Relaxed structures from a DFT study of Mg substituting for Al at the Σ5 (310)[001] symmetric tilt grain boundary in CsCl-type NiAl

They can include metastable forms and reference structures, such as a clean host or a free molecule. Learned potentials proposed many of the starting structures, and made any amorphous part.

A periodic cell (Al83MgNi84), relaxed in r2SCAN with the first 24 atoms held:
168
Lattice="8.5913 0 0 0 9.056 0 0 0 26.1439" pbc="T T T"
Ni 0 1.01 0
Ni 2.864 1.01 0
Ni 5.728 1.01 0
Al 1.432 5.395 0
Al 4.296 5.395 0
Al 7.159 5.395 0
Ni 0 7.196 1.179
Ni 2.864 7.196 1.179
Ni 5.728 7.196 1.179
Al 1.432 2.71 1.275
Al 4.296 2.71 1.275
Al 7.159 2.71 1.275
Al 1.432 0.002 1.853
Al 4.296 0.002 1.853
Al 7.159 0.002 1.853
Al 1.432 0.002 24.291
Al 4.296 0.002 24.291
Al 7.159 0.002 24.291
Al 1.432 2.71 24.869
Al 4.296 2.71 24.869
Al 7.159 2.71 24.869
Ni 0 7.196 24.965
Ni 2.864 7.196 24.965
Ni 5.728 7.196 24.965
Ni 0 4.57 2.008
Ni 2.864 4.57 2.008
Ni 5.727 4.57 2.008
Al 1.432 6.34 2.911
Al 4.296 6.34 2.912
Al 7.16 6.34 2.912
Ni 0 1.767 2.966
Ni 2.863 1.767 2.966
Ni 5.728 1.767 2.966
Ni 0.001 8.174 3.733
Ni 2.864 8.174 3.733
Ni 5.729 8.174 3.733
Al 1.433 3.62 3.85
Al 4.296 3.62 3.85
Al 7.161 3.62 3.85
Al 1.432 0.891 4.736
Al 4.295 0.89 4.735
Al 7.161 0.89 4.735
Ni 0.003 5.44 4.722
Ni 2.864 5.44 4.721
Ni 5.729 5.44 4.722
Al 1.433 7.267 5.582
Al 4.296 7.267 5.582
Al 7.162 7.266 5.582
Ni 0.003 2.695 5.678
Ni 2.864 2.695 5.678
Ni 5.729 2.694 5.674
Al 1.434 4.524 6.532
Al 4.296 4.524 6.529
Al 7.162 4.524 6.529
Ni 0.004 9.054 6.532
Ni 2.864 9.054 6.532
Ni 5.729 9.052 6.528
Ni 0.004 6.357 7.382
Ni 2.863 6.357 7.382
Ni 5.729 6.356 7.38
Al 1.434 1.785 7.484
Al 4.297 1.782 7.476
Al 7.162 1.782 7.476
Ni 0.002 3.606 8.341
Ni 2.865 3.606 8.341
Ni 5.73 3.605 8.333
Al 1.435 8.159 8.328
Al 4.298 8.16 8.323
Al 7.162 8.16 8.323
Al 1.435 5.429 9.211
Al 4.306 5.436 9.199
Al 7.154 5.436 9.199
Ni 0.004 0.873 9.328
Ni 2.865 0.873 9.328
Ni 5.73 0.874 9.325
Al 4.303 2.705 10.148
Al 7.158 2.705 10.147
Ni 0 7.281 10.094
Ni 2.871 7.281 10.094
Ni 5.731 7.282 10.093
Al 1.435 2.711 10.187
Ni 2.912 4.508 10.997
Ni 8.551 4.508 10.998
Ni 5.731 4.481 11.052
Al 4.306 9.033 11.203
Al 7.155 9.033 11.203
Al 1.435 9.055 11.221
Al 4.298 6.341 11.796
Al 7.163 6.341 11.796
Al 1.436 6.352 11.789
Ni 2.919 1.819 11.891
Ni 5.73 1.843 11.889
Ni 8.541 1.819 11.891
Al 4.315 3.649 13.073
Al 7.147 3.649 13.073
Mg 1.435 3.694 13.073
Ni 5.731 8.03 13.074
Ni 2.877 8.056 13.074
Ni 8.584 8.056 13.074
Ni 2.92 1.813 14.254
Ni 5.732 1.838 14.256
Ni 8.544 1.813 14.255
Al 1.436 6.349 14.358
Al 4.3 6.338 14.351
Al 7.165 6.338 14.351
Al 4.307 9.029 14.946
Al 7.156 9.03 14.947
Al 1.436 9.051 14.929
Ni 5.732 4.477 15.094
Ni 8.551 4.504 15.149
Ni 2.912 4.505 15.15
Al 1.436 2.707 15.959
Al 4.303 2.701 15.997
Al 7.159 2.701 15.998
Ni 0.001 7.276 16.056
Ni 2.871 7.275 16.056
Ni 5.732 7.277 16.057
Ni 0.005 0.87 16.82
Ni 2.866 0.869 16.82
Ni 5.731 0.871 16.823
Al 1.435 5.425 16.936
Al 4.307 5.432 16.948
Al 7.155 5.432 16.948
Ni 0.003 3.603 17.805
Ni 2.867 3.603 17.806
Ni 5.731 3.602 17.812
Al 1.435 8.156 17.819
Al 4.299 8.156 17.824
Al 7.163 8.156 17.824
Al 1.435 1.783 18.662
Al 4.298 1.78 18.67
Al 7.163 1.78 18.67
Ni 0.005 6.353 18.765
Ni 2.864 6.353 18.765
Ni 5.73 6.353 18.767
Al 1.434 4.522 19.613
Al 4.297 4.522 19.616
Al 7.163 4.522 19.616
Ni 0.004 9.052 19.615
Ni 2.864 9.052 19.614
Ni 5.73 9.05 19.618
Ni 0.003 2.694 20.466
Ni 2.865 2.694 20.466
Ni 5.73 2.693 20.47
Al 1.433 7.265 20.563
Al 4.296 7.265 20.563
Al 7.162 7.265 20.563
Al 1.433 0.89 21.41
Al 4.296 0.889 21.411
Al 7.161 0.889 21.411
Ni 0.002 5.438 21.422
Ni 2.864 5.438 21.423
Ni 5.729 5.438 21.422
Al 1.433 3.619 22.294
Al 4.296 3.619 22.295
Al 7.161 3.619 22.295
Ni 0.001 8.174 22.411
Ni 2.864 8.173 22.411
Ni 5.728 8.174 22.411
Ni 0 1.768 23.177
Ni 2.864 1.768 23.177
Ni 5.728 1.768 23.177
Al 1.432 6.34 23.233
Al 4.296 6.34 23.233
Al 7.16 6.34 23.233
Ni 0 4.57 24.137
Ni 2.864 4.57 24.137
Ni 5.728 4.571 24.136

A periodic cell (Al83MgNi84), relaxed in r2SCAN with the first 24 atoms held:
168
Lattice="8.5913 0 0 0 9.056 0 0 0 26.1439" pbc="T T T"
Ni 0 1.01 0
Ni 2.864 1.01 0
Ni 5.728 1.01 0
Al 1.432 5.395 0
Al 4.296 5.395 0
Al 7.159 5.395 0
Ni 0 7.196 1.179
Ni 2.864 7.196 1.179
Ni 5.728 7.196 1.179
Al 1.432 2.71 1.275
Al 4.296 2.71 1.275
Al 7.159 2.71 1.275
Al 1.432 0.002 1.853
Al 4.296 0.002 1.853
Al 7.159 0.002 1.853
Al 1.432 0.002 24.291
Al 4.296 0.002 24.291
Al 7.159 0.002 24.291
Al 1.432 2.71 24.869
Al 4.296 2.71 24.869
Al 7.159 2.71 24.869
Ni 0 7.196 24.965
Ni 2.864 7.196 24.965
Ni 5.728 7.196 24.965
Ni 0 4.574 2.007
Ni 2.864 4.575 2.007
Ni 5.728 4.575 2.007
Al 1.432 6.349 2.913
Al 4.296 6.349 2.913
Al 7.16 6.349 2.913
Ni 0 1.773 2.97
Ni 2.863 1.773 2.97
Ni 5.727 1.774 2.972
Ni 0.002 8.185 3.737
Ni 2.864 8.185 3.737
Ni 5.729 8.185 3.737
Al 1.433 3.631 3.85
Al 4.295 3.631 3.851
Al 7.161 3.631 3.851
Al 1.433 0.903 4.745
Al 4.294 0.904 4.745
Al 7.162 0.904 4.745
Ni 0.003 5.46 4.721
Ni 2.864 5.46 4.721
Ni 5.729 5.459 4.72
Al 1.433 7.289 5.594
Al 4.295 7.287 5.59
Al 7.163 7.287 5.59
Ni 0.006 2.714 5.68
Ni 2.861 2.714 5.68
Ni 5.729 2.716 5.677
Ni 5.729 0.015 6.543
Al 1.434 4.555 6.529
Al 4.292 4.555 6.525
Al 7.166 4.555 6.525
Ni 0.006 0.019 6.554
Ni 2.861 0.019 6.554
Ni 0.005 6.387 7.395
Ni 2.863 6.387 7.395
Ni 5.729 6.383 7.389
Al 1.434 1.808 7.498
Al 4.3 1.812 7.481
Al 7.159 1.812 7.481
Ni 0.009 3.65 8.332
Ni 2.859 3.65 8.332
Ni 5.73 3.664 8.314
Al 4.3 8.188 8.344
Al 7.161 8.188 8.344
Al 1.435 8.196 8.374
Al 1.435 5.468 9.222
Al 4.303 5.469 9.216
Al 7.158 5.469 9.216
Ni 2.896 0.917 9.336
Ni 5.73 0.896 9.346
Ni 8.563 0.917 9.336
Al 4.319 2.77 10.112
Al 7.142 2.77 10.111
Ni 2.894 7.284 10.111
Ni 5.731 7.319 10.123
Ni 8.568 7.284 10.111
Al 1.435 2.744 10.166
Ni 2.877 4.538 11.048
Ni 8.585 4.538 11.048
Ni 5.731 4.532 11.067
Al 4.303 0.031 11.271
Al 7.158 0.031 11.272
Mg 1.435 0.074 11.395
Al 1.436 6.368 11.81
Al 4.304 6.374 11.819
Al 7.159 6.374 11.82
Ni 5.73 1.929 11.87
Ni 2.976 2.013 11.877
Ni 8.485 2.013 11.877
Al 1.436 3.646 13.064
Al 4.315 3.682 13.095
Al 7.149 3.682 13.095
Ni 5.732 8.041 13.12
Ni 2.947 7.96 13.197
Ni 8.516 7.96 13.197
Ni 0.007 1.785 14.225
Ni 2.866 1.785 14.225
Ni 5.732 1.801 14.235
Al 1.437 6.293 14.365
Al 4.316 6.29 14.378
Al 7.148 6.29 14.378
Al 1.436 9.002 14.949
Al 4.311 9.012 14.981
Al 7.153 9.012 14.981
Ni 0.008 4.43 15.093
Ni 2.865 4.43 15.093
Ni 5.732 4.433 15.106
Al 1.436 2.658 15.974
Al 4.296 2.66 15.979
Al 7.167 2.66 15.979
Ni 0.002 7.245 16.058
Ni 2.871 7.245 16.058
Ni 5.732 7.235 16.086
Ni 0.008 0.847 16.828
Ni 2.863 0.847 16.828
Ni 5.731 0.848 16.835
Al 1.435 5.392 16.935
Al 4.295 5.388 16.943
Al 7.166 5.388 16.943
Ni 0.007 3.569 17.797
Ni 2.863 3.569 17.796
Ni 5.731 3.568 17.796
Al 1.435 8.129 17.823
Al 4.296 8.131 17.831
Al 7.166 8.131 17.831
Al 1.435 1.757 18.673
Al 4.297 1.758 18.674
Al 7.164 1.758 18.674
Ni 0.004 6.326 18.759
Ni 2.865 6.326 18.759
Ni 5.73 6.326 18.766
Al 1.434 4.498 19.61
Al 4.297 4.497 19.61
Al 7.163 4.497 19.61
Ni 0.004 9.029 19.624
Ni 2.864 9.03 19.624
Ni 5.73 9.03 19.626
Ni 0.003 2.675 20.472
Ni 2.865 2.675 20.472
Ni 5.729 2.676 20.471
Al 1.433 7.243 20.562
Al 4.296 7.244 20.562
Al 7.162 7.244 20.562
Al 1.433 0.875 21.415
Al 4.296 0.875 21.414
Al 7.161 0.876 21.414
Ni 0.002 5.421 21.421
Ni 2.864 5.421 21.421
Ni 5.729 5.421 21.418
Al 1.433 3.609 22.295
Al 4.297 3.609 22.294
Al 7.16 3.609 22.294
Ni 0.001 8.162 22.411
Ni 2.865 8.162 22.411
Ni 5.728 8.163 22.409
Ni 0 1.762 23.179
Ni 2.864 1.762 23.179
Ni 5.728 1.762 23.178
Al 1.432 6.332 23.233
Al 4.296 6.332 23.232
Al 7.16 6.332 23.232
Ni 0 4.566 24.137
Ni 2.865 4.567 24.136
Ni 5.728 4.567 24.135

A periodic cell (Al83MgNi84), relaxed in r2SCAN with the first 24 atoms held:
168
Lattice="8.5913 0 0 0 9.056 0 0 0 26.1439" pbc="T T T"
Ni 0 1.01 0
Ni 2.864 1.01 0
Ni 5.728 1.01 0
Al 1.432 5.395 0
Al 4.296 5.395 0
Al 7.159 5.395 0
Ni 0 7.196 1.179
Ni 2.864 7.196 1.179
Ni 5.728 7.196 1.179
Al 1.432 2.71 1.275
Al 4.296 2.71 1.275
Al 7.159 2.71 1.275
Al 1.432 0.002 1.853
Al 4.296 0.002 1.853
Al 7.159 0.002 1.853
Al 1.432 0.002 24.291
Al 4.296 0.002 24.291
Al 7.159 0.002 24.291
Al 1.432 2.71 24.869
Al 4.296 2.71 24.869
Al 7.159 2.71 24.869
Ni 0 7.196 24.965
Ni 2.864 7.196 24.965
Ni 5.728 7.196 24.965
Ni 0 4.566 2.008
Ni 2.864 4.566 2.008
Ni 5.728 4.566 2.008
Al 1.432 6.332 2.911
Al 4.296 6.332 2.911
Al 7.16 6.332 2.912
Ni 0 1.761 2.965
Ni 2.864 1.761 2.964
Ni 5.728 1.761 2.964
Ni 0.002 8.162 3.732
Ni 2.864 8.162 3.732
Ni 5.729 8.162 3.733
Al 1.433 3.608 3.85
Al 4.296 3.608 3.849
Al 7.161 3.608 3.849
Al 1.433 0.875 4.729
Al 4.295 0.875 4.729
Al 7.162 0.875 4.729
Ni 0.003 5.423 4.725
Ni 2.864 5.423 4.725
Ni 5.729 5.422 4.725
Al 1.433 7.244 5.582
Al 4.296 7.244 5.581
Al 7.162 7.244 5.581
Ni 0.004 2.674 5.675
Ni 2.864 2.674 5.674
Ni 5.729 2.675 5.67
Al 1.434 4.497 6.537
Al 4.295 4.498 6.53
Al 7.163 4.498 6.53
Ni 0.006 9.029 6.521
Ni 2.861 9.029 6.521
Ni 5.729 9.03 6.515
Ni 0.004 6.325 7.382
Ni 2.863 6.325 7.383
Ni 5.729 6.323 7.38
Al 1.434 1.755 7.476
Al 4.297 1.754 7.468
Al 7.162 1.754 7.468
Ni -0.001 3.567 8.342
Ni 2.869 3.568 8.342
Ni 5.73 3.575 8.333
Al 1.435 8.126 8.322
Al 4.299 8.132 8.307
Al 7.161 8.132 8.307
Al 1.435 5.386 9.229
Al 4.298 5.394 9.209
Al 7.163 5.394 9.208
Ni 0.007 0.842 9.322
Ni 2.861 0.842 9.323
Ni 5.73 0.835 9.315
Al 4.313 2.651 10.144
Al 7.148 2.652 10.144
Ni 5.731 7.25 10.07
Ni 2.894 7.255 10.056
Ni 8.568 7.255 10.056
Al 1.435 2.674 10.169
Ni 2.935 4.396 11.038
Ni 8.527 4.396 11.037
Ni 5.731 4.439 11.052
Al 1.435 9.006 11.21
Al 4.299 9.004 11.191
Al 7.163 9.004 11.191
Al 4.313 6.323 11.784
Al 7.15 6.323 11.784
Ni 2.884 1.8 11.896
Ni 5.73 1.801 11.902
Ni 8.576 1.8 11.896
Mg 1.436 6.266 11.861
Al 1.436 3.579 13.047
Al 4.301 3.651 13.062
Al 7.164 3.651 13.062
Ni 2.905 8.112 13.113
Ni 5.732 8.054 13.07
Ni 8.558 8.112 13.113
Ni 2.881 1.869 14.259
Ni 5.732 1.89 14.262
Ni 8.583 1.869 14.259
Al 4.29 6.38 14.34
Al 7.175 6.379 14.34
Al 1.437 6.436 14.42
Al 1.436 0.035 14.947
Al 4.313 0.024 14.946
Al 7.151 0.023 14.946
Ni 0.025 4.513 15.03
Ni 2.849 4.513 15.03
Ni 5.732 4.517 15.063
Al 1.436 2.742 15.98
Al 4.295 2.754 15.986
Al 7.168 2.755 15.986
Ni 5.732 7.301 16.05
Ni 2.894 7.329 16.074
Ni 8.57 7.329 16.073
Ni 2.874 0.916 16.824
Ni 5.732 0.918 16.817
Ni 8.59 0.915 16.824
Al 4.294 5.45 16.914
Al 7.169 5.449 16.914
Al 1.436 5.456 16.925
Ni 0.009 3.633 17.801
Ni 2.862 3.633 17.801
Ni 5.731 3.639 17.797
Al 1.436 8.189 17.82
Al 4.309 8.191 17.827
Al 7.154 8.191 17.826
Al 1.435 1.81 18.669
Al 4.3 1.813 18.67
Al 7.161 1.814 18.67
Ni 2.87 6.375 18.749
Ni 5.731 6.369 18.748
Ni 8.59 6.375 18.749
Ni 0.002 0.02 19.614
Ni 2.867 0.02 19.614
Ni 5.73 0.02 19.62
Al 1.434 4.546 19.61
Al 4.297 4.543 19.608
Al 7.164 4.543 19.608
Ni 0.004 2.713 20.474
Ni 2.864 2.713 20.474
Ni 5.73 2.716 20.472
Al 1.434 7.28 20.553
Al 4.298 7.28 20.555
Al 7.161 7.28 20.555
Al 1.433 0.903 21.41
Al 4.297 0.905 21.411
Al 7.161 0.905 21.411
Ni 0.001 5.452 21.418
Ni 2.866 5.452 21.418
Ni 5.729 5.45 21.417
Al 1.433 3.632 22.296
Al 4.297 3.631 22.296
Al 7.161 3.631 22.296
Ni 0.001 8.182 22.407
Ni 2.865 8.182 22.407
Ni 5.729 8.182 22.407
Ni 0.001 1.776 23.177
Ni 2.864 1.776 23.177
Ni 5.728 1.775 23.178
Al 1.433 6.347 23.229
Al 4.296 6.347 23.229
Al 7.16 6.347 23.229
Ni 0 4.575 24.137
Ni 2.864 4.575 24.137
Ni 5.728 4.575 24.139

A periodic cell (Al83MgNi84), relaxed in r2SCAN with the first 24 atoms held:
168
Lattice="8.5913 0 0 0 9.056 0 0 0 26.1439" pbc="T T T"
Ni 0 1.01 0
Ni 2.864 1.01 0
Ni 5.728 1.01 0
Al 1.432 5.395 0
Al 4.296 5.395 0
Al 7.159 5.395 0
Ni 0 7.196 1.179
Ni 2.864 7.196 1.179
Ni 5.728 7.196 1.179
Al 1.432 2.71 1.275
Al 4.296 2.71 1.275
Al 7.159 2.71 1.275
Al 1.432 0.002 1.853
Al 4.296 0.002 1.853
Al 7.159 0.002 1.853
Al 1.432 0.002 24.291
Al 4.296 0.002 24.291
Al 7.159 0.002 24.291
Al 1.432 2.71 24.869
Al 4.296 2.71 24.869
Al 7.159 2.71 24.869
Ni 0 7.196 24.965
Ni 2.864 7.196 24.965
Ni 5.728 7.196 24.965
Ni 0.001 4.569 2.007
Ni 2.864 4.569 2.007
Ni 5.727 4.57 2.007
Al 1.432 6.338 2.91
Al 4.295 6.339 2.91
Al 7.16 6.338 2.91
Ni 0.001 1.766 2.969
Ni 2.863 1.765 2.969
Ni 5.727 1.764 2.966
Ni 0.003 8.169 3.736
Ni 2.863 8.169 3.736
Ni 5.729 8.169 3.734
Al 1.433 3.616 3.849
Al 4.296 3.616 3.848
Al 7.16 3.616 3.848
Al 1.433 0.885 4.74
Al 4.294 0.883 4.735
Al 7.162 0.883 4.734
Ni 0.004 5.436 4.719
Ni 2.863 5.436 4.719
Ni 5.729 5.437 4.718
Al 1.433 7.258 5.588
Al 4.295 7.258 5.584
Al 7.162 7.258 5.584
Ni -0.001 2.689 5.673
Ni 2.867 2.688 5.674
Ni 5.729 2.682 5.671
Al 1.434 4.515 6.531
Al 4.304 4.521 6.521
Al 7.154 4.521 6.521
Ni 0.004 9.042 6.535
Ni 2.864 9.042 6.536
Ni 5.73 9.044 6.523
Ni 0.003 6.34 7.388
Ni 2.865 6.34 7.388
Ni 5.729 6.346 7.386
Al 1.434 1.779 7.487
Al 4.298 1.774 7.477
Al 7.16 1.774 7.477
Ni 2.902 3.622 8.301
Ni 5.729 3.599 8.34
Ni 8.557 3.623 8.301
Al 1.435 8.146 8.334
Al 4.303 8.14 8.319
Al 7.158 8.14 8.319
Al 1.435 5.411 9.224
Al 4.302 5.418 9.219
Al 7.158 5.418 9.219
Ni 2.906 0.825 9.315
Ni 8.553 0.826 9.316
Ni 5.73 0.865 9.326
Ni 2.872 7.263 10.1
Ni 5.731 7.271 10.089
Ni 8.59 7.263 10.1
Mg 1.434 2.704 10.189
Al 4.296 2.698 10.161
Al 7.164 2.698 10.16
Ni 2.922 4.519 11.095
Ni 5.731 4.471 11.07
Ni 8.54 4.518 11.097
Al 1.435 9.047 11.207
Al 4.308 9.028 11.204
Al 7.152 9.028 11.204
Al 1.435 6.34 11.798
Al 4.313 6.35 11.805
Al 7.149 6.35 11.805
Ni 5.73 1.838 11.901
Ni 2.933 1.798 11.954
Ni 8.527 1.798 11.954
Al 1.436 3.646 13.07
Al 4.305 3.658 13.086
Al 7.159 3.658 13.086
Ni 0.004 8.048 13.072
Ni 2.867 8.048 13.072
Ni 5.731 8.046 13.08
Ni 0.009 1.873 14.286
Ni 2.864 1.873 14.286
Ni 5.732 1.865 14.261
Al 1.437 6.35 14.349
Al 4.299 6.351 14.354
Al 7.166 6.351 14.354
Al 1.436 0.002 14.931
Al 4.297 0.005 14.93
Al 7.166 0.005 14.93
Ni 0.005 4.49 15.089
Ni 2.867 4.49 15.088
Ni 5.732 4.492 15.089
Al 1.436 2.726 16.009
Al 4.303 2.723 16
Al 7.16 2.723 16
Ni 0.005 7.292 16.046
Ni 2.867 7.292 16.046
Ni 5.732 7.293 16.047
Ni 0.004 0.886 16.822
Ni 2.868 0.886 16.822
Ni 5.731 0.884 16.816
Al 1.435 5.44 16.93
Al 4.299 5.441 16.93
Al 7.163 5.441 16.93
Ni 0.001 3.623 17.811
Ni 2.869 3.623 17.811
Ni 5.731 3.623 17.809
Al 1.435 8.167 17.816
Al 4.299 8.168 17.816
Al 7.163 8.168 17.816
Al 1.435 1.794 18.67
Al 4.3 1.793 18.669
Al 7.161 1.793 18.669
Ni 0.003 6.362 18.756
Ni 2.866 6.361 18.756
Ni 5.73 6.363 18.757
Ni 0.002 0.004 19.61
Ni 2.866 0.004 19.61
Ni 5.73 0.003 19.612
Al 1.434 4.533 19.615
Al 4.298 4.534 19.616
Al 7.161 4.534 19.616
Ni 0.002 2.703 20.47
Ni 2.866 2.702 20.47
Ni 5.73 2.702 20.47
Al 1.434 7.271 20.558
Al 4.297 7.271 20.558
Al 7.161 7.271 20.558
Al 1.433 0.895 21.408
Al 4.297 0.894 21.408
Al 7.161 0.894 21.408
Ni 0.001 5.445 21.422
Ni 2.865 5.445 21.422
Ni 5.729 5.445 21.422
Al 1.433 3.624 22.295
Al 4.297 3.624 22.295
Al 7.161 3.624 22.295
Ni 0.001 8.177 22.409
Ni 2.864 8.177 22.409
Ni 5.728 8.177 22.409
Ni 0 1.77 23.176
Ni 2.864 1.77 23.176
Ni 5.728 1.771 23.176
Al 1.432 6.343 23.232
Al 4.296 6.343 23.232
Al 7.16 6.343 23.232
Ni 0 4.572 24.137
Ni 2.864 4.572 24.137
Ni 5.728 4.573 24.137

A slab (Al83MgNi84, net moment 1.6 μB), relaxed in r2SCAN with the first 24 atoms held:
168
Lattice="8.5913 0 0 0 9.056 0 0 0 38.56" pbc="T T F"
Al 1.433 8.987 15.665
Al 4.297 8.987 15.665
Al 7.16 8.987 15.665
Al 1.433 2.622 16.239
Al 4.297 2.622 16.239
Al 7.16 2.622 16.239
Ni 0.001 7.125 16.329
Ni 2.865 7.125 16.329
Ni 5.728 7.125 16.329
Ni 0.001 0.925 17.533
Ni 2.865 0.925 17.533
Ni 5.728 0.925 17.533
Al 1.433 5.325 17.505
Al 4.297 5.325 17.505
Al 7.16 5.325 17.505
Ni 0.001 7.131 18.692
Ni 2.865 7.131 18.692
Ni 5.728 7.131 18.692
Al 1.433 2.632 18.786
Al 4.297 2.632 18.786
Al 7.16 2.632 18.786
Al 1.433 8.985 19.389
Al 4.297 8.985 19.389
Al 7.16 8.985 19.389
Mg 1.434 8.844 6.213
Al 4.341 8.824 6.514
Al 7.119 8.825 6.515
Ni 2.877 4.577 6.641
Ni 8.581 4.577 6.641
Ni 5.729 4.561 6.652
Al 4.296 2.709 7.244
Al 7.162 2.71 7.244
Al 1.433 2.739 7.272
Ni 2.915 7.125 7.426
Ni 5.73 7.111 7.426
Ni 8.545 7.125 7.426
Ni 2.875 0.871 8.124
Ni 8.584 0.871 8.124
Ni 5.729 0.883 8.175
Al 1.434 5.385 8.322
Al 4.298 5.36 8.35
Al 7.161 5.36 8.35
Al 1.434 8.09 9.115
Ni 0.003 3.505 9.208
Ni 2.865 3.505 9.208
Ni 5.729 3.496 9.215
Al 4.302 8.081 9.179
Al 7.158 8.081 9.179
Al 1.434 1.689 10.007
Al 4.289 1.692 10.026
Al 7.17 1.692 10.026
Ni 0.008 6.29 10.144
Ni 2.86 6.29 10.144
Ni 5.729 6.279 10.159
Al 1.434 4.439 10.98
Al 4.295 4.436 10.989
Al 7.164 4.436 10.989
Ni 0.014 8.958 10.985
Ni 2.854 8.958 10.985
Ni 5.729 8.96 11.002
Ni 0.008 2.599 11.842
Ni 2.86 2.599 11.842
Ni 5.73 2.598 11.849
Al 1.434 7.182 11.935
Al 4.293 7.181 11.936
Al 7.165 7.182 11.936
Al 1.433 0.803 12.776
Al 4.292 0.805 12.776
Al 7.166 0.805 12.776
Ni 0.004 5.356 12.792
Ni 2.863 5.356 12.792
Ni 5.729 5.356 12.794
Al 1.434 3.541 13.664
Al 4.296 3.54 13.663
Al 7.163 3.54 13.663
Ni 0.003 8.096 13.781
Ni 2.864 8.097 13.781
Ni 5.729 8.098 13.772
Ni 0.002 1.693 14.533
Ni 2.865 1.693 14.532
Ni 5.729 1.693 14.531
Al 1.433 6.258 14.604
Al 4.296 6.258 14.603
Al 7.161 6.259 14.604
Ni 0.001 4.486 15.506
Ni 2.865 4.486 15.506
Ni 5.729 4.487 15.503
Ni 0.002 4.507 19.499
Ni 2.865 4.507 19.499
Ni 5.729 4.507 19.499
Al 1.433 6.27 20.427
Al 4.297 6.27 20.427
Al 7.161 6.27 20.427
Ni 0.001 1.699 20.488
Ni 2.865 1.699 20.488
Ni 5.729 1.698 20.487
Al 1.434 3.563 21.346
Al 4.298 3.563 21.346
Al 7.161 3.563 21.345
Ni 0.002 8.091 21.275
Ni 2.865 8.091 21.275
Ni 5.729 8.09 21.275
Ni 0.002 5.371 22.235
Ni 2.866 5.371 22.235
Ni 5.73 5.371 22.235
Al 1.433 0.814 22.254
Al 4.298 0.814 22.254
Al 7.161 0.814 22.254
Ni 0.002 2.644 23.149
Ni 2.866 2.644 23.149
Ni 5.73 2.644 23.149
Al 1.434 7.18 23.131
Al 4.298 7.18 23.131
Al 7.162 7.18 23.131
Al 1.434 4.463 24.048
Al 4.298 4.463 24.048
Al 7.162 4.463 24.048
Ni 0.003 8.975 24.059
Ni 2.867 8.975 24.059
Ni 5.73 8.975 24.06
Al 1.435 1.743 24.945
Al 4.299 1.743 24.945
Al 7.162 1.743 24.945
Ni 0.003 6.265 24.961
Ni 2.867 6.265 24.961
Ni 5.731 6.265 24.961
Ni 0.003 3.556 25.851
Ni 2.867 3.556 25.851
Ni 5.731 3.556 25.851
Al 1.435 8.072 25.861
Al 4.299 8.072 25.861
Al 7.163 8.072 25.861
Ni 0.004 0.859 26.746
Ni 2.867 0.859 26.746
Ni 5.731 0.859 26.746
Al 1.435 5.347 26.796
Al 4.299 5.347 26.796
Al 7.163 5.347 26.796
Al 1.436 2.677 27.666
Al 4.3 2.677 27.666
Al 7.163 2.677 27.666
Ni 0.004 7.143 27.661
Ni 2.868 7.143 27.661
Ni 5.731 7.143 27.661
Al 1.436 8.982 28.52
Al 4.3 8.982 28.52
Al 7.163 8.982 28.52
Ni 0.004 4.466 28.676
Ni 2.868 4.466 28.676
Ni 5.732 4.466 28.675
Ni 0.004 1.724 29.398
Ni 2.868 1.724 29.398
Ni 5.731 1.724 29.398
Al 1.436 6.288 29.569
Al 4.3 6.288 29.569
Al 7.163 6.288 29.569
Ni 0.004 8.128 30.229
Ni 2.868 8.128 30.229
Ni 5.731 8.128 30.229
Al 1.436 3.506 30.442
Al 4.3 3.506 30.442
Al 7.163 3.506 30.442
Al 1.436 0.707 31.291
Al 4.3 0.707 31.291
Al 7.164 0.707 31.291
Ni 0.004 2.457 32.029
Ni 2.868 2.457 32.029
Ni 5.732 2.457 32.029
